Relaxed structures from a DFT study of P at the coincidence interface of Mo(110) with Ta-terminated WC-type TaN(0001)

They can include metastable forms and reference structures, such as a clean host or a free molecule. Learned potentials proposed many of the starting structures, and made any amorphous part.

A periodic cell (Mo90N42PTa56), relaxed in r2SCAN with the first 43 atoms held:
189
Lattice="0 7.7175 0 -13.6428 0 0 -0.8689 -1.413 24.5561" pbc="T T T"
Mo -1.758 2.197 0.004
N -2.921 0.584 20.647
N -0.978 2.755 20.648
N -3.889 3.339 20.65
N -1.952 5.534 20.647
N -7.773 -1.166 20.66
N -10.701 -0.664 20.681
N -13.643 -0.034 20.654
N -5.828 1.098 20.654
N -8.746 1.564 20.668
N -11.68 2.104 20.679
N -6.8 3.826 20.656
N -9.723 4.302 20.677
N -12.662 4.89 20.669
N -4.857 6.083 20.653
Ta -3.247 -0.994 22.13
Ta -6.16 -0.54 22.134
Ta -9.056 -0.163 22.14
Ta -11.999 0.39 22.127
Ta -1.297 1.133 22.113
Ta -4.219 1.757 22.135
Ta -7.124 2.152 22.134
Ta -10.029 2.562 22.143
Ta -12.984 3.204 22.12
Ta -2.275 3.939 22.121
Ta -5.192 4.478 22.135
Ta -8.088 4.849 22.136
Ta -11.01 5.319 22.138
Ta -13.963 6.031 22.116
Mo -5.319 0.777 24.472
Mo -13.533 0.854 24.507
Mo -8.064 0.914 24.455
Mo -10.793 0.975 24.521
Mo -3.522 3.332 24.538
Mo -14.448 3.413 24.513
Mo -6.231 3.389 24.458
Mo -11.696 3.512 24.545
Mo -8.98 3.528 24.464
Mo -4.416 5.9 24.501
Mo -12.614 6.034 24.532
Mo -7.147 6.01 24.453
Mo -1.721 5.962 24.546
Mo -9.89 6.125 24.488
Mo -8.104 1.009 2.135
Mo -5.389 0.978 2.129
Mo -9.011 3.585 2.149
Mo -6.294 3.561 2.122
Mo -7.198 6.145 2.126
Mo -4.484 6.116 2.142
Mo -13.564 0.979 2.208
Mo -10.836 1.01 2.173
Mo -2.66 0.959 2.17
Mo -3.575 3.535 2.158
Mo -0.83 3.541 2.193
Mo -11.75 3.576 2.191
Mo -12.66 6.138 2.206
Mo -1.744 6.107 2.18
Mo -9.922 6.159 2.161
Mo -12.653 2.27 4.386
Mo -9.921 2.28 4.383
Mo -7.209 2.276 4.369
Mo -4.489 2.258 4.366
Mo -1.757 2.263 4.388
Mo -13.571 4.844 4.391
Mo -5.4 4.839 4.364
Mo -2.671 4.832 4.374
Mo -10.831 4.852 4.392
Mo -8.114 4.852 4.373
Mo -11.74 7.419 4.394
Mo -9.016 7.425 4.378
Mo -6.308 7.418 4.362
Mo -3.579 7.402 4.374
Mo -0.844 7.413 4.394
Mo -13.567 0.979 6.609
Mo -10.824 0.994 6.609
Mo -8.114 0.986 6.622
Mo -5.404 0.963 6.612
Mo -2.674 0.961 6.605
Mo -6.311 3.541 6.614
Mo -3.59 3.528 6.58
Mo -11.74 3.579 6.597
Mo -9.017 3.568 6.623
Mo -0.84 3.55 6.578
Mo -12.653 6.143 6.618
Mo -9.925 6.145 6.627
Mo -7.215 6.125 6.619
Mo -4.507 6.116 6.588
Mo -1.756 6.123 6.602
Mo -12.607 2.342 8.743
Mo -2.727 4.747 8.715
Mo -3.589 -0.369 8.814
Mo -11.737 -0.257 8.833
Mo -0.85 -0.317 8.833
Mo -4.511 2.206 8.822
Mo -1.748 2.233 8.793
Mo -5.43 4.792 8.826
Mo -13.58 4.859 8.805
Mo -10.816 4.886 8.846
Mo -9.013 -0.283 8.87
Mo -6.313 -0.331 8.854
Mo -9.901 2.309 8.853
Mo -7.212 2.256 8.87
Mo -8.116 4.851 8.875
Mo -13.321 1.322 10.926
Mo -2.02 5.715 10.919
Mo -2.726 0.916 10.98
Mo -3.648 3.401 11.008
Mo -0.848 3.518 11.025
Mo -11.691 3.705 11.044
Mo -4.558 5.988 11.035
Mo -12.621 6.182 10.996
Mo -5.396 0.859 11.081
Mo -8.096 0.997 11.123
Mo -10.769 1.116 11.072
Mo -6.294 3.464 11.11
Mo -9.011 3.629 11.122
Mo -7.206 6.094 11.118
Mo -9.92 6.241 11.107
P -0.881 -0.33 11.854
Ta -3.217 6.718 13.443
Ta -6.164 -0.509 13.454
Ta -9.073 -0.132 13.457
Ta -12.038 0.345 13.454
Ta -4.225 1.759 13.456
Ta -7.135 2.186 13.461
Ta -10.033 2.581 13.452
Ta -12.964 3.151 13.483
Ta -2.295 3.908 13.483
Ta -5.201 4.496 13.454
Ta -8.097 4.886 13.459
Ta -11.012 5.317 13.457
Ta -1.315 1.207 13.581
Ta -13.936 5.874 13.575
N -10.702 -0.654 14.912
N -5.831 1.11 14.938
N -8.748 1.578 14.932
N -11.672 2.091 14.919
N -6.801 3.841 14.938
N -9.718 4.313 14.926
N -4.843 6.1 14.924
N -7.774 6.569 14.933
N -13.637 -0.057 14.963
N -2.918 0.587 14.964
N -0.961 2.766 14.997
N -3.898 3.342 14.95
N -12.633 4.864 14.962
N -1.959 5.52 14.97
Ta -6.159 -0.565 16.35
Ta -9.081 -0.064 16.353
Ta -12.004 0.478 16.357
Ta -1.29 1.082 16.39
Ta -4.219 1.659 16.36
Ta -7.135 2.174 16.354
Ta -10.054 2.68 16.353
Ta -12.973 3.248 16.374
Ta -2.271 3.855 16.374
Ta -5.189 4.41 16.353
Ta -8.106 4.914 16.354
Ta -11.024 5.435 16.358
Ta -13.956 6.023 16.387
Ta -3.242 6.621 16.359
N -10.703 -0.623 17.801
N -13.627 -0.039 17.809
N -2.919 0.548 17.806
N -5.836 1.085 17.798
N -8.755 1.593 17.8
N -11.676 2.137 17.804
N -0.963 2.737 17.812
N -3.892 3.308 17.802
N -6.807 3.828 17.798
N -9.728 4.341 17.801
N -12.651 4.905 17.81
N -1.943 5.505 17.808
N -4.861 6.059 17.797
N -7.78 6.568 17.798
Ta -3.243 -1.1 19.241
Ta -6.162 -0.572 19.239
Ta -9.082 -0.07 19.245
Ta -12.005 0.482 19.247
Ta -1.292 1.086 19.245
Ta -4.217 1.656 19.241
Ta -7.135 2.167 19.241
Ta -10.056 2.678 19.247
Ta -12.98 3.254 19.249
Ta -2.268 3.855 19.243
Ta -5.189 4.404 19.24
Ta -8.108 4.906 19.242
Ta -11.03 5.434 19.249
Ta -13.958 6.029 19.248

A slab (Mo90N42PTa56), relaxed in r2SCAN with the first 43 atoms held:
189
Lattice="0 7.7175 0 -13.6428 0 0 0 0 35.09" pbc="T T F"
N -2.921 0.584 13.675
N -5.828 1.098 13.682
N -8.746 1.564 13.696
N -11.68 2.104 13.707
N -0.978 2.755 13.675
N -3.889 3.339 13.678
N -6.8 3.826 13.684
N -9.723 4.302 13.704
N -12.662 4.89 13.697
N -1.952 5.534 13.675
N -4.857 6.083 13.681
N -7.773 6.551 13.688
N -10.701 7.053 13.709
N 0 7.683 13.682
Ta -1.297 1.133 15.141
Ta -12.984 3.204 15.148
Ta -2.275 3.939 15.149
Ta -0.32 6.031 15.143
Ta -11.999 0.39 15.154
Ta -4.219 1.757 15.163
Ta -7.124 2.152 15.162
Ta -10.029 2.562 15.171
Ta -5.192 4.478 15.163
Ta -8.088 4.849 15.164
Ta -11.01 5.319 15.166
Ta -3.247 6.723 15.158
Ta -6.16 7.177 15.162
Ta -9.056 7.554 15.168
Mo -5.319 0.777 17.499
Mo -13.533 0.854 17.535
Mo -8.064 0.914 17.482
Mo -10.793 0.975 17.549
Mo -6.231 3.389 17.485
Mo -0.805 3.413 17.541
Mo -8.98 3.528 17.492
Mo -4.416 5.9 17.528
Mo -7.147 6.01 17.481
Mo -9.89 6.125 17.516
Mo -2.626 0.784 17.587
Mo -3.522 3.332 17.566
Mo -11.696 3.512 17.573
Mo -12.614 6.034 17.56
Mo -1.721 5.962 17.573
P -1.9 5.582 4.696
Ta -11.989 0.521 6.512
Ta -1.289 1.058 6.5
Ta -4.227 1.623 6.514
Ta -7.133 2.178 6.508
Ta -10.055 2.727 6.508
Ta -12.97 3.257 6.508
Ta -2.264 3.787 6.467
Ta -5.204 4.379 6.509
Ta -8.104 4.934 6.506
Ta -11.008 5.483 6.513
Ta -0.257 6.033 6.476
Ta -3.278 6.601 6.474
Ta -6.176 7.147 6.513
Ta -9.076 7.693 6.511
N -1.936 5.477 7.929
N -2.915 0.526 7.975
N -5.841 1.074 7.979
N -8.758 1.621 7.979
N -11.682 2.17 7.975
N -0.959 2.706 7.963
N -3.895 3.273 7.973
N -6.806 3.829 7.974
N -9.727 4.374 7.98
N -12.638 4.914 7.979
N -4.878 6.031 7.978
N -7.786 6.584 7.98
N -10.701 7.129 7.981
N -13.622 7.685 7.976
Ta -12.007 0.506 9.386
Ta -1.289 1.065 9.374
Ta -4.214 1.623 9.383
Ta -7.138 2.169 9.386
Ta -10.058 2.712 9.388
Ta -12.981 3.265 9.38
Ta -2.263 3.827 9.362
Ta -5.187 4.38 9.38
Ta -8.11 4.921 9.386
Ta -11.031 5.466 9.389
Ta -0.311 6.023 9.369
Ta -3.239 6.584 9.367
Ta -6.164 7.134 9.386
Ta -9.085 7.675 9.389
N -2.913 0.53 10.819
N -5.836 1.075 10.827
N -8.758 1.604 10.834
N -11.683 2.155 10.832
N -0.965 2.727 10.818
N -3.885 3.29 10.819
N -6.808 3.824 10.828
N -9.732 4.355 10.835
N -12.658 4.916 10.826
N -1.939 5.489 10.81
N -4.86 6.043 10.822
N -7.784 6.571 10.832
N -10.707 7.112 10.836
N -13.632 7.678 10.822
Ta -12.01 0.488 12.273
Ta -1.293 1.083 12.26
Ta -4.214 1.648 12.265
Ta -7.134 2.166 12.272
Ta -10.06 2.684 12.278
Ta -12.985 3.258 12.268
Ta -2.267 3.849 12.257
Ta -5.187 4.398 12.267
Ta -8.109 4.907 12.274
Ta -11.035 5.441 12.277
Ta -0.318 6.03 12.261
Ta -3.24 6.61 12.26
Ta -6.16 7.142 12.27
Ta -9.084 7.651 12.277
Mo -4.438 2.123 19.746
Mo -9.881 2.171 19.735
Mo -7.16 2.15 19.709
Mo -10.794 4.744 19.747
Mo -8.066 4.733 19.712
Mo -5.347 4.702 19.73
Mo -8.973 7.313 19.721
Mo -6.253 7.284 19.715
Mo -1.698 2.126 19.784
Mo -12.623 2.162 19.781
Mo -13.531 4.722 19.797
Mo -2.61 4.693 19.769
Mo -11.71 7.315 19.761
Mo -3.526 7.265 19.759
Mo -0.792 7.282 19.798
Mo -5.352 0.849 21.962
Mo -13.527 0.857 21.992
Mo -10.795 0.866 21.975
Mo -8.074 0.862 21.955
Mo -2.625 0.852 21.989
Mo -11.702 3.434 21.984
Mo -8.981 3.438 21.96
Mo -6.26 3.426 21.956
Mo -3.534 3.42 21.981
Mo -0.8 3.429 21.993
Mo -12.612 6.003 21.989
Mo -9.888 6.012 21.967
Mo -7.167 6.003 21.954
Mo -4.443 5.991 21.971
Mo -1.714 6 21.993
Mo -12.621 2.14 24.214
Mo -9.891 2.141 24.204
Mo -7.166 2.142 24.198
Mo -4.442 2.142 24.204
Mo -1.71 2.14 24.215
Mo -13.531 4.712 24.215
Mo -10.801 4.713 24.209
Mo -8.073 4.714 24.198
Mo -5.351 4.715 24.201
Mo -2.621 4.713 24.213
Mo -11.711 7.286 24.213
Mo -8.982 7.286 24.2
Mo -6.259 7.287 24.199
Mo -3.532 7.286 24.209
Mo -0.799 7.285 24.215
Mo -10.801 0.851 26.448
Mo -8.076 0.852 26.441
Mo -5.353 0.851 26.443
Mo -2.625 0.852 26.45
Mo -8.984 3.425 26.443
Mo -6.261 3.424 26.441
Mo -3.535 3.424 26.448
Mo -9.892 5.997 26.445
Mo -7.168 5.997 26.44
Mo -4.444 5.996 26.445
Mo -13.534 0.851 26.453
Mo -11.711 3.424 26.45
Mo -0.802 3.424 26.453
Mo -12.622 5.997 26.452
Mo -1.714 5.997 26.451
Mo -12.625 2.134 28.575
Mo -9.894 2.132 28.573
Mo -7.169 2.136 28.57
Mo -4.443 2.141 28.573
Mo -1.713 2.14 28.575
Mo -13.536 4.708 28.575
Mo -10.804 4.704 28.574
Mo -8.077 4.706 28.571
Mo -5.352 4.713 28.572
Mo -2.623 4.713 28.575
Mo -11.714 7.277 28.574
Mo -8.985 7.278 28.572
Mo -6.26 7.284 28.571
Mo -3.533 7.286 28.574
Mo -0.803 7.283 28.575

A slab (Mo90N42PTa56), relaxed in r2SCAN with the first 43 atoms held:
189
Lattice="0 7.7175 0 -13.6428 0 0 0 0 35.09" pbc="T T F"
N -2.921 0.584 13.675
N -5.828 1.098 13.682
N -8.746 1.564 13.696
N -11.68 2.104 13.707
N -0.978 2.755 13.675
N -3.889 3.339 13.678
N -6.8 3.826 13.684
N -9.723 4.302 13.704
N -12.662 4.89 13.697
N -1.952 5.534 13.675
N -4.857 6.083 13.681
N -7.773 6.551 13.688
N -10.701 7.053 13.709
N 0 7.683 13.682
Ta -1.297 1.133 15.141
Ta -12.984 3.204 15.148
Ta -2.275 3.939 15.149
Ta -0.32 6.031 15.143
Ta -11.999 0.39 15.154
Ta -4.219 1.757 15.163
Ta -7.124 2.152 15.162
Ta -10.029 2.562 15.171
Ta -5.192 4.478 15.163
Ta -8.088 4.849 15.164
Ta -11.01 5.319 15.166
Ta -3.247 6.723 15.158
Ta -6.16 7.177 15.162
Ta -9.056 7.554 15.168
Mo -5.319 0.777 17.499
Mo -13.533 0.854 17.535
Mo -8.064 0.914 17.482
Mo -10.793 0.975 17.549
Mo -6.231 3.389 17.485
Mo -0.805 3.413 17.541
Mo -8.98 3.528 17.492
Mo -4.416 5.9 17.528
Mo -7.147 6.01 17.481
Mo -9.89 6.125 17.516
Mo -2.626 0.784 17.587
Mo -3.522 3.332 17.566
Mo -11.696 3.512 17.573
Mo -12.614 6.034 17.56
Mo -1.721 5.962 17.573
Ta -12.003 0.514 6.506
Ta -1.284 1.071 6.501
Ta -4.21 1.624 6.5
Ta -7.134 2.171 6.505
Ta -10.056 2.718 6.508
Ta -12.978 3.272 6.504
Ta -2.26 3.829 6.5
Ta -5.185 4.379 6.502
Ta -8.108 4.925 6.506
Ta -11.03 5.474 6.507
Ta -0.309 6.03 6.503
Ta -3.235 6.586 6.5
Ta -6.16 7.134 6.503
Ta -9.082 7.68 6.507
N -2.911 0.523 7.968
N -5.835 1.071 7.971
N -8.758 1.614 7.976
N -11.68 2.165 7.975
N -0.961 2.725 7.97
N -3.886 3.28 7.968
N -6.809 3.824 7.972
N -9.732 4.368 7.977
N -12.655 4.924 7.974
N -1.936 5.484 7.968
N -4.86 6.035 7.969
N -7.784 6.577 7.974
N -10.706 7.125 7.976
N -13.629 7.683 7.971
Ta -12.007 0.506 9.383
Ta -1.289 1.07 9.376
Ta -4.213 1.625 9.376
Ta -7.136 2.166 9.381
Ta -10.059 2.708 9.385
Ta -12.982 3.266 9.381
Ta -2.263 3.829 9.376
Ta -5.187 4.379 9.378
Ta -8.111 4.918 9.383
Ta -11.033 5.465 9.385
Ta -0.314 6.027 9.378
Ta -3.238 6.587 9.376
Ta -6.162 7.132 9.379
Ta -9.085 7.671 9.385
N -2.914 0.534 10.819
N -5.835 1.074 10.823
N -8.758 1.602 10.832
N -11.682 2.153 10.831
N -0.964 2.729 10.821
N -3.887 3.29 10.819
N -6.809 3.822 10.825
N -9.733 4.354 10.833
N -12.657 4.916 10.827
N -1.939 5.491 10.819
N -4.861 6.042 10.821
N -7.783 6.57 10.829
N -10.707 7.11 10.833
N -13.632 7.681 10.823
Ta -12.009 0.488 12.272
Ta -1.292 1.083 12.262
Ta -4.215 1.648 12.265
Ta -7.134 2.166 12.27
Ta -10.059 2.683 12.277
Ta -12.984 3.258 12.269
Ta -2.267 3.85 12.262
Ta -5.188 4.398 12.267
Ta -8.109 4.907 12.272
Ta -11.034 5.44 12.276
Ta -0.317 6.03 12.265
Ta -3.241 6.611 12.264
Ta -6.16 7.142 12.268
Ta -9.084 7.651 12.275
Mo -4.436 2.127 19.746
Mo -9.876 2.178 19.734
Mo -7.156 2.155 19.709
Mo -10.79 4.75 19.746
Mo -8.062 4.738 19.711
Mo -5.344 4.708 19.728
Mo -8.968 7.318 19.719
Mo -6.25 7.289 19.715
Mo -1.694 2.132 19.782
Mo -12.62 2.168 19.779
Mo -13.526 4.728 19.796
Mo -2.609 4.698 19.77
Mo -11.705 7.321 19.762
Mo -3.523 7.27 19.759
Mo -0.789 7.289 19.797
Mo -13.521 0.868 21.991
Mo -10.791 0.872 21.97
Mo -8.069 0.871 21.956
Mo -5.344 0.859 21.961
Mo -2.62 0.864 21.99
Mo -11.694 3.443 21.984
Mo -8.976 3.448 21.958
Mo -6.252 3.437 21.957
Mo -3.526 3.434 21.976
Mo -0.793 3.439 21.992
Mo -12.608 6.014 21.987
Mo -9.88 6.023 21.968
Mo -7.161 6.013 21.953
Mo -4.437 6.001 21.972
Mo -1.705 6.011 21.991
Mo -12.61 2.154 24.213
Mo -9.878 2.156 24.207
Mo -7.157 2.157 24.185
Mo -4.435 2.157 24.207
Mo -1.702 2.157 24.214
Mo -13.522 4.728 24.212
Mo -10.797 4.733 24.201
Mo -8.065 4.729 24.198
Mo -5.341 4.731 24.204
Mo -2.613 4.729 24.214
Mo -11.7 7.3 24.213
Mo -8.973 7.3 24.203
Mo -6.249 7.303 24.199
Mo -3.516 7.296 24.201
Mo -0.789 7.3 24.213
Mo -8.054 0.863 26.447
Mo -5.322 0.895 26.404
Mo -2.61 0.874 26.446
Mo -11.703 3.439 26.447
Mo -8.992 3.416 26.404
Mo -6.259 3.449 26.447
Mo -12.612 6.011 26.448
Mo -7.157 6.015 26.435
Mo -1.701 6.019 26.447
Mo -13.518 0.871 26.454
Mo -10.782 0.85 26.458
Mo -0.794 3.441 26.453
Mo -3.531 3.462 26.457
Mo -9.877 6.006 26.457
Mo -4.437 6.023 26.457
Mo -9.877 2.134 28.551
Mo -12.618 2.15 28.573
Mo -7.156 2.157 28.559
Mo -4.432 2.181 28.552
Mo -1.693 2.165 28.575
Mo -13.532 4.726 28.572
Mo -10.814 4.722 28.568
Mo -8.116 4.658 28.583
Mo -2.62 4.75 28.579
Mo -11.691 7.282 28.578
Mo -3.496 7.311 28.569
Mo -0.781 7.307 28.572
Mo -6.195 7.374 28.584
Mo -5.362 4.763 28.657
Mo -8.948 7.269 28.657
P -7.155 6.015 30.278

A slab (Mo89N42PTa56), relaxed in r2SCAN with the first 43 atoms held:
188
Lattice="0 7.7175 0 -13.6428 0 0 0 0 35.09" pbc="T T F"
N -2.921 0.584 13.675
N -5.828 1.098 13.682
N -8.746 1.564 13.696
N -11.68 2.104 13.707
N -0.978 2.755 13.675
N -3.889 3.339 13.678
N -6.8 3.826 13.684
N -9.723 4.302 13.704
N -12.662 4.89 13.697
N -1.952 5.534 13.675
N -4.857 6.083 13.681
N -7.773 6.551 13.688
N -10.701 7.053 13.709
N 0 7.683 13.682
Ta -1.297 1.133 15.141
Ta -12.984 3.204 15.148
Ta -2.275 3.939 15.149
Ta -0.32 6.031 15.143
Ta -11.999 0.39 15.154
Ta -4.219 1.757 15.163
Ta -7.124 2.152 15.162
Ta -10.029 2.562 15.171
Ta -5.192 4.478 15.163
Ta -8.088 4.849 15.164
Ta -11.01 5.319 15.166
Ta -3.247 6.723 15.158
Ta -6.16 7.177 15.162
Ta -9.056 7.554 15.168
Mo -5.319 0.777 17.499
Mo -13.533 0.854 17.535
Mo -8.064 0.914 17.482
Mo -10.793 0.975 17.549
Mo -6.231 3.389 17.485
Mo -0.805 3.413 17.541
Mo -8.98 3.528 17.492
Mo -4.416 5.9 17.528
Mo -7.147 6.01 17.481
Mo -9.89 6.125 17.516
Mo -2.626 0.784 17.587
Mo -3.522 3.332 17.566
Mo -11.696 3.512 17.573
Mo -12.614 6.034 17.56
Mo -1.721 5.962 17.573
P -12.621 5.008 4.7
Ta -12.008 0.5 6.507
Ta -1.302 1.07 6.514
Ta -4.209 1.631 6.504
Ta -7.134 2.18 6.505
Ta -10.048 2.703 6.511
Ta -12.983 3.229 6.472
Ta -2.278 3.828 6.508
Ta -5.18 4.388 6.502
Ta -8.087 4.935 6.512
Ta -10.977 5.478 6.481
Ta -0.352 6.047 6.476
Ta -3.25 6.599 6.51
Ta -6.154 7.147 6.507
Ta -9.067 7.687 6.514
N -12.655 4.917 7.934
N -2.917 0.526 7.976
N -5.835 1.078 7.974
N -8.759 1.619 7.975
N -11.678 2.147 7.97
N -0.971 2.719 7.975
N -3.882 3.285 7.97
N -6.804 3.83 7.976
N -9.716 4.36 7.982
N -1.953 5.481 7.978
N -4.862 6.041 7.975
N -7.778 6.581 7.979
N -10.699 7.127 7.982
N -13.633 7.685 7.979
Ta -12.008 0.501 9.382
Ta -1.289 1.068 9.383
Ta -4.214 1.629 9.381
Ta -7.135 2.17 9.383
Ta -10.058 2.707 9.384
Ta -12.982 3.264 9.368
Ta -2.262 3.83 9.378
Ta -5.187 4.383 9.381
Ta -8.109 4.92 9.387
Ta -11.03 5.462 9.375
Ta -0.315 6.024 9.37
Ta -3.24 6.589 9.382
Ta -6.162 7.136 9.384
Ta -9.084 7.671 9.388
N -2.915 0.535 10.823
N -5.835 1.076 10.826
N -8.758 1.603 10.832
N -11.683 2.152 10.828
N -0.962 2.729 10.82
N -3.887 3.291 10.822
N -6.808 3.823 10.827
N -9.733 4.354 10.832
N -12.657 4.914 10.819
N -1.938 5.492 10.82
N -4.862 6.043 10.824
N -7.783 6.571 10.832
N -10.708 7.108 10.831
N -13.632 7.678 10.824
Ta -12.009 0.487 12.271
Ta -1.292 1.083 12.262
Ta -4.215 1.649 12.267
Ta -7.135 2.166 12.271
Ta -10.06 2.683 12.276
Ta -12.984 3.258 12.265
Ta -2.266 3.85 12.263
Ta -5.187 4.398 12.268
Ta -8.109 4.907 12.273
Ta -11.035 5.44 12.273
Ta -0.316 6.029 12.262
Ta -3.241 6.611 12.265
Ta -6.161 7.142 12.27
Ta -9.084 7.651 12.276
Mo -4.437 2.127 19.744
Mo -9.881 2.172 19.737
Mo -7.159 2.154 19.707
Mo -10.793 4.748 19.748
Mo -8.067 4.736 19.712
Mo -5.343 4.706 19.73
Mo -8.971 7.316 19.719
Mo -6.25 7.287 19.713
Mo -1.694 2.13 19.786
Mo -12.624 2.166 19.78
Mo -13.529 4.727 19.798
Mo -2.608 4.697 19.77
Mo -11.709 7.319 19.763
Mo -3.521 7.27 19.761
Mo -0.787 7.286 19.797
Mo -13.523 0.864 21.999
Mo -10.791 0.874 21.969
Mo -8.069 0.868 21.95
Mo -5.349 0.856 21.957
Mo -2.622 0.856 21.983
Mo -11.702 3.444 21.982
Mo -8.977 3.445 21.959
Mo -6.255 3.432 21.953
Mo -3.525 3.423 21.982
Mo -0.794 3.437 21.997
Mo -12.611 6.009 21.994
Mo -9.889 6.023 21.969
Mo -7.165 6.01 21.951
Mo -4.438 5.997 21.97
Mo -1.707 6.005 21.991
Mo -12.612 2.149 24.214
Mo -9.89 2.149 24.195
Mo -7.16 2.153 24.189
Mo -4.436 2.152 24.203
Mo -1.697 2.161 24.224
Mo -13.525 4.723 24.223
Mo -10.793 4.722 24.208
Mo -8.068 4.724 24.191
Mo -5.345 4.725 24.193
Mo -2.617 4.724 24.212
Mo -11.712 7.285 24.222
Mo -8.977 7.297 24.197
Mo -6.254 7.297 24.19
Mo -3.522 7.299 24.201
Mo -0.797 7.297 24.215
Mo -13.527 0.863 26.449
Mo -10.798 0.858 26.439
Mo -8.067 0.867 26.43
Mo -5.348 0.86 26.432
Mo -2.615 0.868 26.441
Mo -8.977 3.429 26.421
Mo -6.255 3.441 26.439
Mo -3.527 3.438 26.448
Mo -9.887 6.006 26.446
Mo -7.161 6.004 26.438
Mo -4.438 6.016 26.423
Mo -0.791 3.437 26.458
Mo -11.724 3.453 26.45
Mo -12.621 6.008 26.457
Mo -1.687 5.992 26.452
Mo -12.595 2.119 28.535
Mo -1.705 2.091 28.533
Mo -10.72 4.713 28.542
Mo -2.692 4.733 28.544
Mo -0.819 7.325 28.537
Mo -11.706 7.354 28.532
Mo -4.449 2.121 28.558
Mo -9.888 2.158 28.559
Mo -7.169 2.182 28.56
Mo -8.107 4.728 28.57
Mo -5.308 4.718 28.569
Mo -8.965 7.324 28.557
Mo -6.246 7.264 28.56
Mo -3.523 7.286 28.56
